Relaxed structures: Cs2Cu2HfSe4

The Cu and Hf atoms of Cs2Cu2HfSe4 were arranged in different patterns on the sites that they share. All patterns used one cell of 18 atoms with 6 of these sites, and the atoms and the lattice relaxed.

Cs2Cu2HfSe4 (P2), C222 order with 100% unlike pairs, relaxed in HSE06 (VASP):
{"group": "P2", "cell": {"a": 6.017, "b": 6.016, "c": 7.889, "beta": 112.4}, "sites": [["Cs", "1b", 0, 0.2591, 0.5], ["Cs", "1d", 0.5, 0.7408, 0.5], ["Cu", "1a", 0, 0, 0], ["Cu", "1c", 0.5, 0.5, 0], ["Hf", "1c", 0.5, 0, 0], ["Se", "2e", 0.1604, 0.7556, 0.811], ["Se", "2e", 0.3493, 0.2444, 0.189]]}

Cs2Cu2HfSe4 (started in P2), C222 order with 100% unlike pairs, relaxed in PBEsol (Quantum ESPRESSO) (doubtful: it relaxed to a cell whose proportions differ from the given one's by over 8%):
{"group": "C222", "cell": {"a": 5.862, "b": 14.271, "c": 5.864}, "sites": [["Cs", "4k", 0.25, 0.25, 0.2566], ["Cu", "2a", 0, 0, 0], ["Cu", "2c", 0, 0.5, 0.5], ["Hf", "2b", 0, 0.5, 0], ["Se", "8l", 0.2463, 0.0958, 0.747]]}

Cs2Cu2HfSe4 (P2), C222 order with 100% unlike pairs, relaxed in r2SCAN (VASP):
{"group": "P2", "cell": {"a": 5.957, "b": 5.959, "c": 7.874, "beta": 112.22}, "sites": [["Cs", "1b", 0, 0.2588, 0.5], ["Cs", "1d", 0.5, 0.7408, 0.5], ["Cu", "1a", 0, 0.0003, 0], ["Cu", "1c", 0.5, 0.5002, 0], ["Hf", "1c", 0.5, 0, 0], ["Se", "2e", 0.1568, 0.7518, 0.8118], ["Se", "2e", 0.3451, 0.2482, 0.1882]]}

Cs2Cu2HfSe4 (P1), relaxed in PBEsol (Quantum ESPRESSO):
18
Lattice="3.1336 -6.9246 -0.2409 5.7954 0.0045 5.7925 -6.4386 0.1311 6.4354" pbc="T T T"
Se 1.651 -1.422 1.238
Se 1.238 -5.545 1.668
Cs 1.442 -2.983 4.298
Se 4.146 -0.8 4.535
Se 4.136 -5.472 4.575
Se -1.588 -5.274 4.554
Se -1.965 -1.432 4.871
Cu 5.651 -6.828 5.925
Hf 2.665 -6.772 6.03
Cu -3.368 0.069 6.263
Cs 4.412 -2.973 7.223
Se 1.233 -5.272 7.382
Se 1.087 -1.446 7.581
Cs -2.048 -3.796 7.824
Cu -2.986 -0.208 8.773
Hf 5.538 -6.799 8.918
Cs 0.938 -3.867 10.683
Cu -0.089 -0.213 11.657

Cs2Cu2HfSe4 (P1), relaxed in r2SCAN (VASP):
18
Lattice="3.1905 -7.0975 -0.2715 5.8684 0.0129 5.867 -6.5563 0.1582 6.555" pbc="T T T"
Se 1.694 -1.447 1.235
Se 1.212 -5.668 1.695
Hf -0.248 -6.951 3.152
Cs 1.446 -3.043 4.369
Se -1.6 -5.461 4.585
Se 4.196 -0.786 4.597
Se 4.167 -5.59 4.663
Se -1.992 -1.382 4.94
Cu 5.751 -6.962 5.958
Hf 2.705 -6.917 6.091
Cu -3.438 0.072 6.38
Cs 4.445 -3.022 7.34
Se 1.264 -5.455 7.457
Se 1.077 -1.386 7.709
Cs -2.095 -3.923 7.925
Cu -3.067 -0.214 8.934
Cs 0.929 -3.924 10.817
Cu -0.136 -0.208 11.852

Cs2Cu2HfSe4 (C2), relaxed in PBEsol (Quantum ESPRESSO) (doubtful: it relaxed to a cell whose proportions differ from the given one's by over 8%):
{"group": "C2", "cell": {"a": 11.425, "b": 11.848, "c": 7.808, "beta": 111.21}, "sites": [["Cs", "2b", 0, 0.1433, 0.5], ["Cs", "2b", 0, 0.6092, 0.5], ["Cs", "4c", 0.2395, 0.374, 0.4866], ["Cu", "2a", 0, 0.2617, 0], ["Cu", "2a", 0, 0.485, 0], ["Cu", "4c", 0.2393, 0.2543, 0.9712], ["Hf", "2a", 0, 0.0164, 0], ["Hf", "2a", 0, 0.7304, 0], ["Se", "4c", 0.0756, 0.3771, 0.7967], ["Se", "4c", 0.0785, 0.8721, 0.8145], ["Se", "4c", 0.1751, 0.1356, 0.1958], ["Se", "4c", 0.1795, 0.6139, 0.1904]]}

Cs2Cu2HfSe4 (C2), relaxed in r2SCAN (VASP):
{"group": "C2", "cell": {"a": 11.689, "b": 12.04, "c": 7.958, "beta": 111.34}, "sites": [["Cs", "2b", 0, 0.1419, 0.5], ["Cs", "2b", 0, 0.6076, 0.5], ["Cs", "4c", 0.2387, 0.374, 0.4822], ["Cu", "2a", 0, 0.2612, 0], ["Cu", "2a", 0, 0.4841, 0], ["Cu", "4c", 0.2414, 0.2575, 0.9662], ["Hf", "2a", 0, 0.0157, 0], ["Hf", "2a", 0, 0.731, 0], ["Se", "4c", 0.0749, 0.8716, 0.818], ["Se", "4c", 0.0758, 0.3755, 0.8008], ["Se", "4c", 0.1712, 0.1328, 0.1892], ["Se", "4c", 0.1759, 0.6179, 0.1875]]}

Cs2Cu2HfSe4 (P2), C222 order with 50% unlike pairs, relaxed in HSE06 (VASP):
{"group": "P2", "cell": {"a": 5.989, "b": 5.823, "c": 8.029, "beta": 111.88}, "sites": [["Cs", "1b", 0, 0.2586, 0.5], ["Cs", "1d", 0.5, 0.7414, 0.5], ["Cu", "1c", 0.5, 0.0001, 0], ["Cu", "1c", 0.5, 0.4999, 0], ["Hf", "1a", 0, 0, 0], ["Se", "2e", 0.1555, 0.7578, 0.8075], ["Se", "2e", 0.348, 0.2422, 0.1926]]}

Cs2Cu2HfSe4 (started in P2), C222 order with 50% unlike pairs, relaxed in PBEsol (Quantum ESPRESSO) (doubtful: it relaxed to a cell whose proportions differ from the given one's by over 8%):
{"group": "C222", "cell": {"a": 5.884, "b": 14.649, "c": 5.651}, "sites": [["Cs", "4k", 0.25, 0.25, 0.7566], ["Cu", "2b", 0, 0.5, 0], ["Cu", "2c", 0, 0.5, 0.5], ["Hf", "2d", 0, 0, 0.5], ["Se", "8l", 0.2428, 0.4014, 0.2511]]}

Cs2Cu2HfSe4 (P2), C222 order with 50% unlike pairs, relaxed in r2SCAN (VASP):
{"group": "P2", "cell": {"a": 5.955, "b": 5.764, "c": 8.033, "beta": 111.75}, "sites": [["Cs", "1b", 0, 0.2583, 0.5], ["Cs", "1d", 0.5, 0.7415, 0.5], ["Cu", "1c", 0.5, 0.5006, 0], ["Cu", "1c", 0.5, 0.9997, 0], ["Hf", "1a", 0, 0, 0], ["Se", "2e", 0.1584, 0.7547, 0.8079], ["Se", "2e", 0.3507, 0.2453, 0.1919]]}
